Relaxed point defects in SmSrInS3Se (Pnma)

Each is one defect in a periodic cell, named by the atoms that it adds and removes. Nearby atoms may have rearranged, and its site needn't be the most stable one. Unless it was free, the lattice is the bulk crystal's, which may come from another functional.

In in place of one Se atom (In9S24Se7Sm8Sr8, charge +5), relaxed in r2SCAN+rVV10:
56
Lattice="0 8.413 -6.6759 0 8.413 6.6759 14.5842 0 0" pbc="T T T"
S 9.642 8.575 -4.985
S 6.155 6.312 -4.878
S 2.442 8.821 -4.883
In 0.713 10.512 -3.975
Sr 3.453 6.281 -3.622
Sm 7.385 4.244 -3.36
Sm 7.459 8.316 -3.352
In 3.594 10.513 -3.2
Sr 11.126 10.515 -2.975
In 13.393 6.307 -2.78
S 4.982 8.556 -2.024
S 4.991 12.49 -2.009
S 8.359 10.52 -1.916
S 12.263 4.391 -1.657
S 5.013 4.509 -1.738
Se 8.417 6.405 -1.652
Se 8.423 14.651 -1.651
Se 1.204 6.231 -1.646
S 12.442 8.268 -1.647
S 1.429 10.507 -1.626
S 12.424 12.764 -1.642
S 1.137 2.098 -1.529
In 6.015 6.402 -0.61
In 6.015 14.633 -0.616
Sr 3.796 2.108 -0.468
Sm 14.497 4.199 -0.153
Sm 0.125 8.344 -0.01
Sm 0.114 12.669 -0.016
Sr 10.899 6.413 0.189
Sr 3.908 10.517 0.152
Sr 10.901 14.632 0.193
In 9.336 2.113 0.35
In 8.565 10.521 0.549
Se 13.168 2.09 1.416
S 13.576 6.269 1.475
Se 13.487 10.505 1.451
S 13.58 14.747 1.475
S 2.331 8.594 1.639
S 2.322 12.432 1.637
S 9.649 4.057 1.696
S 9.591 8.584 1.671
S 9.595 12.457 1.67
S 2.455 3.79 1.809
S 6.156 6.316 1.802
Se 6.251 10.524 1.827
In 1.181 10.511 2.706
Sr 3.46 6.337 3.066
Sm 7.466 4.32 3.335
Sm 7.379 8.392 3.321
Sr 11.193 10.515 3.367
In 13.385 6.305 3.897
S 8.51 10.525 4.815
S 5.012 8.123 4.94
Se 1.201 6.358 5.023
S 12.276 8.23 5.022
Sm 14.52 8.399 6.525

In in place of one Se atom (In9S24Se7Sm8Sr8, charge -1), loosely relaxed in r2SCAN+rVV10:
56
Lattice="0 8.413 -6.6759 0 8.413 6.6759 14.5842 0 0" pbc="T T T"
S 2.349 8.662 -5.214
S 9.706 8.544 -4.899
S 6.235 6.257 -4.829
In 1.283 10.547 -4.006
In 4.951 10.751 -4.041
Sr 3.496 6.357 -3.688
Sm 7.567 8.227 -3.261
Sr 11.166 10.495 -3.178
Sm 7.212 4.141 -3.133
In 13.365 6.351 -2.753
S 4.984 8.731 -2.403
S 4.771 4.291 -2.007
S 8.541 10.462 -1.784
S 5.139 12.636 -1.788
S 12.247 4.445 -1.652
S 1.059 2.149 -1.583
S 8.4 2.08 -1.632
Se 1.162 6.336 -1.642
S 12.281 8.242 -1.603
S 1.189 10.471 -1.56
S 12.297 12.778 -1.595
Se 8.556 14.761 -1.539
Se 7.937 6.276 -1.351
In 6.118 14.614 -0.575
Sr 3.752 2.156 -0.446
In 5.193 6.509 -0.413
Sr 3.884 10.388 -0.207
Sm 0.059 12.604 -0.088
Sm 14.511 4.244 -0.043
Sm 14.558 8.415 0.011
Sr 10.602 6.309 0.132
Sr 10.847 14.652 0.379
In 8.593 10.476 0.67
In 8.123 2.045 0.905
S 2.226 4.122 1.528
S 13.326 6.324 1.462
S 2.357 12.437 1.477
S 13.587 14.718 1.493
Se 13.488 2.077 1.573
S 2.275 8.571 1.619
Se 13.435 10.567 1.601
S 9.74 3.962 1.702
Se 6.198 10.437 1.739
S 9.68 8.579 1.837
S 9.554 12.419 1.861
S 6.409 6.248 2.09
In 1.263 10.567 2.663
Sr 3.656 6.296 3.075
Sm 7.679 4.327 3.401
Sm 7.352 8.398 3.435
Sr 11.063 10.511 3.652
In 13.283 6.294 3.9
Se 1.144 6.305 4.922
S 5.018 8.155 5.055
S 12.265 8.19 5.103
Sm 0.023 8.402 6.582

In in place of one Se atom (In9S24Se7Sm8Sr8, charge -3), loosely relaxed in r2SCAN+rVV10:
56
Lattice="0 8.413 -6.6759 0 8.413 6.6759 14.5842 0 0" pbc="T T T"
Sm 0.089 8.426 -6.646
S 2.505 8.471 -5.458
S 9.673 8.539 -4.901
S 6.245 6.321 -4.84
Se 13.902 10.552 -4.845
In 1.914 10.62 -3.897
Sr 3.482 6.371 -3.685
In 4.771 10.788 -3.691
Sr 11.239 10.514 -3.307
Sm 7.252 4.135 -3.231
Sm 7.489 8.291 -3.247
In 13.31 6.379 -2.725
S 4.801 4.173 -2.169
S 4.94 8.645 -2.195
S 8.586 10.481 -1.849
Se 1.113 6.408 -1.684
Se 8.512 14.602 -1.677
Se 1.097 14.667 -1.706
S 12.301 4.415 -1.611
S 12.192 8.258 -1.569
S 5.02 12.74 -1.627
S 12.197 12.786 -1.575
S 1.105 2.135 -1.527
Se 7.936 6.262 -1.421
S 1.01 10.486 -1.337
In 6.137 14.705 -0.591
Sr 3.841 2.158 -0.414
In 5.068 6.318 -0.447
Sr 3.724 10.462 -0.139
Sm 0.051 4.261 0.027
Sm 14.511 8.44 0.033
Sm 14.527 12.575 -0.028
Sr 10.612 6.264 0.116
Sr 10.778 14.714 0.295
In 8.633 10.474 0.604
In 8.106 2.044 0.792
S 2.479 4.362 1.141
S 13.319 6.299 1.503
S 13.469 14.751 1.517
Se 6.235 10.41 1.645
S 2.244 12.48 1.572
S 9.733 3.995 1.709
S 2.237 8.57 1.686
Se 13.37 10.537 1.699
S 9.724 8.579 1.78
S 9.597 12.417 1.796
S 6.309 6.22 2.022
In 1.208 10.564 2.723
Sr 3.581 6.292 3.111
Sm 7.45 4.154 3.228
Sm 7.387 8.33 3.338
Sr 11.073 10.518 3.682
In 13.265 6.286 3.945
S 8.416 10.456 4.912
S 5.087 8.218 4.957
S 12.303 8.231 5.133

In in place of one Se atom (In9S24Se7Sm8Sr8, charge +4, atomic moments summing to 0.6 μB), relaxed in r2SCAN+rVV10:
56
Lattice="0 8.413 -6.6759 0 8.413 6.6759 14.5842 0 0" pbc="T T T"
S 9.596 8.576 -4.962
S 2.326 8.75 -4.965
S 6.167 6.348 -4.854
In 0.746 10.511 -3.992
Sr 3.47 6.273 -3.604
Sm 7.366 4.241 -3.356
In 3.768 10.516 -3.406
Sm 7.423 8.304 -3.272
Sr 11.123 10.515 -2.995
In 13.38 6.286 -2.787
S 4.994 8.387 -1.863
S 8.371 10.519 -1.886
S 5.002 12.65 -1.859
S 5.025 4.438 -1.734
Se 1.194 6.239 -1.671
S 12.427 8.259 -1.663
S 1.478 10.51 -1.666
S 12.413 12.774 -1.658
S 1.115 2.099 -1.555
S 12.275 4.383 -1.638
Se 8.436 6.349 -1.642
Se 8.439 14.697 -1.642
In 6 6.367 -0.601
In 6.002 14.673 -0.602
Sr 3.764 2.106 -0.437
Sm 14.545 4.214 -0.113
Sm 0.136 8.369 -0.056
Sm 0.127 12.65 -0.06
Sr 3.925 10.518 0.075
Sr 10.897 6.397 0.191
Sr 10.897 14.647 0.196
In 9.276 2.112 0.371
In 8.579 10.519 0.574
Se 13.172 2.095 1.412
Se 13.499 10.508 1.441
S 13.569 6.312 1.466
S 13.571 14.711 1.465
S 2.341 8.595 1.606
S 2.335 12.436 1.604
S 2.325 3.864 1.715
S 9.606 4.055 1.717
S 9.606 8.58 1.687
S 9.606 12.459 1.685
S 6.169 6.276 1.823
Se 6.248 10.521 1.806
In 1.209 10.514 2.685
Sr 3.473 6.342 3.075
Sm 7.364 8.389 3.32
Sm 7.43 4.325 3.407
Sr 11.211 10.517 3.385
In 13.373 6.327 3.89
S 8.524 10.521 4.808
S 5.023 8.188 4.939
Se 1.191 6.362 5.001
S 12.281 8.237 5.036
Sm 14.554 8.393 6.562

In in place of one Se atom (In9S24Se7Sm8Sr8, charge -2, atomic moments summing to 0.6 μB), loosely relaxed in r2SCAN+rVV10:
56
Lattice="0 8.413 -6.6759 0 8.413 6.6759 14.5842 0 0" pbc="T T T"
S 2.456 8.53 -5.366
S 9.658 8.541 -4.905
Se 13.803 10.542 -4.889
S 6.24 6.299 -4.829
In 1.787 10.612 -3.965
In 4.797 10.708 -3.778
Sr 3.487 6.346 -3.684
Sr 11.211 10.512 -3.277
Sm 7.245 4.136 -3.193
Sm 7.517 8.252 -3.223
In 13.339 6.365 -2.741
S 4.957 8.634 -2.218
S 4.792 4.203 -2.113
S 8.574 10.471 -1.822
Se 1.135 6.377 -1.664
S 5.06 12.694 -1.699
S 12.283 4.425 -1.628
S 12.221 8.25 -1.597
S 12.234 12.8 -1.603
Se 8.528 14.665 -1.618
S 1.089 2.147 -1.547
S 1.106 10.497 -1.459
Se 7.932 6.252 -1.377
In 6.122 14.666 -0.577
Sr 3.816 2.148 -0.426
In 5.079 6.349 -0.417
Sr 3.782 10.444 -0.136
Sm 14.579 12.596 -0.08
Sm 0.048 0.023 -0.007
Sm 14.571 4.254 0.008
Sm 14.534 8.451 -0.005
Sr 10.609 6.281 0.116
Sr 10.808 14.691 0.326
In 8.622 10.47 0.631
In 8.09 2.02 0.829
S 2.401 4.288 1.267
S 13.323 6.333 1.478
S 2.275 12.467 1.536
S 13.516 14.735 1.501
Se 13.384 10.564 1.633
S 9.683 3.957 1.679
S 2.236 8.578 1.658
Se 6.226 10.424 1.683
S 9.707 8.573 1.804
S 9.582 12.419 1.818
S 6.352 6.233 2.052
In 1.204 10.57 2.699
Sr 3.609 6.316 3.091
Sm 7.53 4.234 3.322
Sm 7.371 8.359 3.374
Sr 11.072 10.517 3.659
In 13.281 6.313 3.92
Se 1.121 6.302 4.951
S 5.061 8.19 4.999
S 8.41 10.467 4.965
S 12.287 8.23 5.125

In in place of one Sm atom (In9S24Se8Sm7Sr8, charge -1, atomic moments summing to 0.6 μB), relaxed in r2SCAN+rVV10:
56
Lattice="0 8.413 -6.6759 0 8.413 6.6759 14.5842 0 0" pbc="T T T"
S 2.303 8.568 -5.104
Se 6.173 10.524 -4.992
S 9.591 8.586 -4.923
S 6.134 6.305 -4.849
In 1.255 10.471 -3.962
Sr 3.43 6.314 -3.57
Sm 7.281 8.415 -3.345
Sr 11.158 10.521 -3.135
In 13.309 6.294 -2.744
S 4.984 4.367 -1.754
S 4.976 8.232 -1.756
S 8.451 10.514 -1.836
S 4.988 12.787 -1.755
Se 8.406 6.315 -1.698
S 12.252 4.382 -1.568
Se 1.117 6.302 -1.623
S 12.272 8.231 -1.589
S 12.286 12.806 -1.605
Se 1.119 14.769 -1.614
S 1.141 2.111 -1.527
S 1.144 10.514 -1.519
In 6.002 6.299 -0.608
In 6.013 14.72 -0.608
Sr 3.774 2.076 -0.213
Sr 3.808 10.509 -0.227
Sm 14.574 4.162 0.002
Sm 0.001 8.413 -0.003
Sm 0.014 12.664 -0.007
Sr 10.779 6.315 0.221
Sr 10.813 14.749 0.207
In 8.575 2.105 0.6
In 8.585 10.527 0.601
S 13.443 6.312 1.513
S 13.447 14.716 1.519
Se 13.468 2.056 1.608
S 2.302 4.019 1.599
S 2.315 8.594 1.583
Se 13.469 10.524 1.617
S 2.337 12.444 1.562
S 9.599 4.037 1.748
Se 6.181 10.51 1.691
S 9.604 12.458 1.748
S 6.135 6.311 1.83
S 9.611 8.594 1.75
In 1.277 10.532 2.736
Sr 3.429 6.305 3.129
Sm 7.293 4.206 3.334
Sm 7.306 8.41 3.338
Sm 7.293 12.619 3.334
Sr 11.158 10.511 3.563
In 13.332 6.354 3.956
S 8.454 10.52 4.841
S 4.996 8.239 4.916
Se 8.415 6.301 4.984
S 12.286 8.257 5.098
In 0.003 8.414 6.672

Sm in place of one Sr atom (In16S48Se16Sm17Sr15, charge +1), relaxed in r2SCAN+rVV10:
112
Lattice="0 -8.413 -13.3517 0 8.413 -13.3517 14.5842 -8.413 0" pbc="T T T"
Sr 3.464 -2.096 -23.582
Sm 7.302 -4.195 -23.334
Sr 11.126 -6.311 -23.145
S 8.445 -6.311 -21.837
S 4.977 -3.979 -21.754
Se 1.144 -2.117 -21.652
Se 8.392 -2.061 -21.696
S 4.95 -0.066 -21.698
S 12.332 -8.564 -21.596
S 12.333 -4.057 -21.596
S 1.34 2.103 -21.517
In 6.002 -2.061 -20.6
Sm 0.014 -4.215 -20.013
Sm 0.048 -0.007 -20.04
Sr 10.779 -10.514 -19.793
Sr 10.778 -2.108 -19.793
In 8.582 -6.311 -19.404
S 13.488 -10.487 -18.506
S 2.47 0.241 -18.527
Se 13.562 -6.31 -18.373
S 2.326 -4.386 -18.438
S 9.624 -8.239 -18.264
Se 6.187 -6.312 -18.309
S 9.624 -4.383 -18.264
S 6.15 -2.096 -18.177
In 1.286 -6.311 -17.293
In 1.365 2.101 -17.288
Sr 3.476 -2.116 -16.9
Sm 7.314 -8.416 -16.679
Sm 7.314 -4.207 -16.678
Sm 7.282 -0.006 -16.656
Sr 11.153 -6.311 -16.473
In 13.318 -10.514 -16.069
In 13.317 -2.108 -16.069
S 8.466 -6.311 -15.17
S 8.43 2.102 -15.16
S 4.997 -8.592 -15.105
S 4.997 -4.031 -15.105
S 4.971 -0.179 -15.085
S 4.971 4.383 -15.086
Se 8.412 -10.528 -15.034
Se 1.133 -2.104 -14.981
Se 8.412 -2.094 -15.034
Se 1.133 6.307 -14.982
S 12.285 -12.445 -14.929
S 12.291 -8.585 -14.922
S 1.147 -6.311 -14.861
S 12.29 -4.037 -14.923
S 12.285 -0.177 -14.93
S 1.194 2.101 -14.868
In 6.012 -10.516 -13.941
In 6.012 -2.107 -13.941
Sr 3.839 -6.311 -13.597
Sr 3.852 2.102 -13.536
Sm 0.01 -8.41 -13.345
Sm 0.01 -4.211 -13.345
Sm 0.02 -0.002 -13.342
Sm 0.019 4.206 -13.343
Sr 10.767 -10.514 -13.122
Sr 10.767 -2.106 -13.122
In 8.566 -6.309 -12.739
In 8.565 2.103 -12.719
S 13.453 -10.518 -11.833
S 2.347 -8.248 -11.785
S 2.347 -4.374 -11.785
S 13.453 -2.103 -11.833
S 2.32 4.032 -11.751
Se 13.524 -14.724 -11.656
Se 13.474 -6.311 -11.718
S 2.32 0.173 -11.749
S 9.602 -12.79 -11.58
S 9.594 -8.236 -11.58
Se 6.163 -6.311 -11.649
S 9.594 -4.383 -11.579
S 9.602 0.169 -11.58
Se 6.179 2.102 -11.599
S 6.147 -10.508 -11.502
S 6.148 -2.116 -11.502
In 1.36 -6.311 -10.631
In 1.281 2.103 -10.61
Sr 3.464 -2.114 -10.231
Sm 7.299 -8.397 -10.02
Sm 7.3 -4.225 -10.019
Sm 7.301 -0.015 -9.983
Sr 11.137 -6.311 -9.781
In 13.331 -10.52 -9.401
In 13.331 -2.101 -9.401
S 8.445 -6.311 -8.5
S 4.978 -0.231 -8.403
S 12.288 -8.603 -8.25
S 4.951 -4.144 -8.346
S 12.288 -4.018 -8.251
Se 1.145 -2.091 -8.3
Se 8.392 -2.147 -8.344
S 1.159 2.102 -8.178
In 6.003 -2.148 -7.249
Sm 3.866 -6.311 -6.865
Sr 3.847 2.101 -6.894
Sm 0.049 -4.2 -6.687
Sm 0.013 0.007 -6.662
In 8.564 -6.311 -6.073
S 13.487 -10.545 -5.155
S 2.469 -4.451 -5.175
S 2.325 0.177 -5.086
Se 6.127 -6.311 -4.995
Se 13.466 -6.31 -5.03
S 9.574 -8.237 -4.913
S 9.574 -4.385 -4.914
S 6.15 -2.115 -4.825
Sr 3.476 -2.094 -3.548
Sm 7.282 -4.203 -3.304
Sr 11.116 -6.311 -3.109

Sr in place of one Sm atom (In16S48Se16Sm15Sr17, charge -1), relaxed in r2SCAN+rVV10:
112
Lattice="0 -8.413 -13.3517 0 8.413 -13.3517 14.5842 -8.413 0" pbc="T T T"
Sr 3.448 -2.089 -23.59
Sm 7.295 -4.21 -23.368
Sr 11.142 -6.318 -23.144
S 8.441 -6.311 -21.852
S 4.99 -4.03 -21.783
S 4.994 -0.181 -21.766
Se 1.103 -2.111 -21.671
Se 8.419 -2.109 -21.732
S 12.26 -8.606 -21.597
S 12.26 -4.028 -21.599
S 1.148 2.112 -21.52
In 6.025 -2.108 -20.629
Sm 0.002 0.002 -20.043
Sr 10.763 -10.522 -19.794
Sr 10.764 -2.101 -19.8
In 8.561 -6.309 -19.419
S 13.443 -10.512 -18.512
S 2.333 -4.354 -18.494
Se 13.467 -6.312 -18.395
S 2.31 0.176 -18.447
S 9.591 -8.242 -18.278
Se 6.163 -6.312 -18.328
S 9.601 -4.386 -18.276
S 6.148 -2.105 -18.196
In 1.311 -6.275 -17.309
In 1.281 2.11 -17.299
Sr 3.456 -2.102 -16.913
Sm 7.285 -8.413 -16.688
Sm 7.293 -4.211 -16.689
Sm 7.296 0.006 -16.691
Sr 11.123 -6.323 -16.472
In 13.318 -10.522 -16.078
In 13.267 -2.123 -16.087
S 8.438 -6.314 -15.178
S 8.437 2.11 -15.178
Se 8.411 -10.514 -15.052
S 4.983 -8.587 -15.109
S 4.987 -4.026 -15.114
Se 8.394 -2.103 -15.057
S 4.981 -0.164 -15.11
S 4.981 4.384 -15.108
Se 1.088 6.182 -15.071
Se 1.127 -2.076 -14.998
S 12.14 -0.239 -15.019
S 12.281 -12.446 -14.937
S 12.267 -8.596 -14.938
S 1.217 -6.198 -14.907
S 12.238 -4.072 -14.935
S 1.145 2.082 -14.87
In 6.008 -10.514 -13.959
In 6.004 -2.098 -13.961
Sr 3.824 -6.303 -13.56
Sr 3.81 2.115 -13.571
Sm 14.553 -4.208 -13.36
Sm 0 -0.002 -13.352
Sm 0.027 -4.209 -13.345
Sr 10.772 -10.528 -13.133
Sr 10.759 -2.109 -13.146
In 8.58 -6.315 -12.744
In 8.575 2.1 -12.746
S 13.437 -10.498 -11.835
S 2.343 -4.342 -11.771
S 13.367 -2.217 -11.798
S 2.316 0.182 -11.767
S 2.3 4.032 -11.768
S 2.446 -8.175 -11.687
Se 13.455 -6.34 -11.707
Se 6.172 2.1 -11.653
Se 13.495 -14.601 -11.636
S 9.602 -12.798 -11.597
S 9.602 -8.249 -11.595
Se 6.189 -6.311 -11.648
S 9.597 -4.387 -11.591
S 9.599 0.173 -11.596
S 6.146 -10.524 -11.526
S 6.145 -2.1 -11.527
In 1.316 -6.292 -10.619
In 1.265 2.108 -10.626
Sr 3.459 -2.091 -10.234
Sm 7.286 -8.419 -10.014
Sm 7.29 -4.203 -10.016
Sm 7.298 -0.001 -10.017
Sr 11.127 -6.312 -9.791
In 13.302 -10.524 -9.406
In 13.272 -2.14 -9.396
S 8.435 -6.309 -8.508
S 4.981 -4.028 -8.43
Se 8.42 -2.101 -8.377
S 4.991 -0.172 -8.427
S 12.273 -8.59 -8.258
Se 1.116 -2.102 -8.311
S 12.25 -4.06 -8.211
S 1.14 2.098 -8.192
In 6.022 -2.105 -7.286
Sr 3.819 -6.313 -6.905
Sr 3.82 2.108 -6.911
Sm 14.581 -8.416 -6.662
Sm 0 -4.207 -6.677
Sm -0.001 4.206 -6.676
In 8.558 -6.306 -6.075
S 13.436 -10.527 -5.185
S 2.323 -4.387 -5.107
S 2.323 0.191 -5.109
Se 6.164 -6.304 -4.973
Se 13.48 -6.303 -5.034
S 9.589 -8.233 -4.939
S 9.594 -4.384 -4.922
S 6.142 -2.103 -4.853
Sr 3.441 -2.096 -3.561
Sm 7.288 -4.204 -3.336
Sr 11.135 -6.326 -3.115
Sr 0.002 -0.002 -0.002
